Relaxed crystal structures

Re2SbO6 (C2/c), relaxed in r2SCAN:
{"group": "C2/c", "cell": {"a": 16.066, "b": 4.941, "c": 5.485, "beta": 91.81}, "sites": [["Re", "8f", 0.1816, 0.2331, 0.3905], ["Sb", "4e", 0, 0.696, 0.25], ["O", "8f", 0.0693, 0.4114, 0.4254], ["O", "8f", 0.141, 0.0292, 0.1133], ["O", "8f", 0.2152, 0.4763, 0.6721]]}

OsO3 (Fd-3m), relaxed in r2SCAN:
{"group": "Fd-3m", "origin": 2, "cell": {"a": 10.077}, "sites": [["Os", "16d", 0.5, 0.5, 0.5], ["O", "48f", 0.4383, 0.125, 0.125]]}
